Relaxed crystal structures

LaHSe (P-6m2), relaxed in r2SCAN+rVV10:
{"group": "P-6m2", "cell": {"a": 4.081, "c": 4.111}, "sites": [["La", "1a", 0, 0, 0], ["Se", "1d", "1/3", "2/3", 0.5], ["H", "1e", "2/3", "1/3", 0]]}

RuTeSe (Pmn21), relaxed in r2SCAN+rVV10:
{"group": "Pmn2_1", "cell": {"a": 3.9, "b": 5.096, "c": 6.208}, "sites": [["Ru", "2a", 0, 0.7405, 0], ["Te", "2a", 0, 0.9649, 0.3722], ["Se", "2a", 0, 0.5381, 0.6309]]}

HfSeS (P-3m1), relaxed in r2SCAN+rVV10:
{"group": "P-3m1", "cell": {"a": 3.688, "c": 12.1}, "sites": [["Hf", "2c", 0, 0, 0.2388], ["S", "2d", "1/3", "2/3", 0.1243], ["Se", "2d", "1/3", "2/3", 0.6285]]}

HfSeS (R-3m), relaxed in r2SCAN+rVV10:
{"group": "R-3m", "cell": {"a": 3.692, "c": 37.074}, "sites": [["Hf", "6c", 0, 0, 0.2538], ["S", "6c", 0, 0, 0.3756], ["Se", "6c", 0, 0, 0.1228]]}
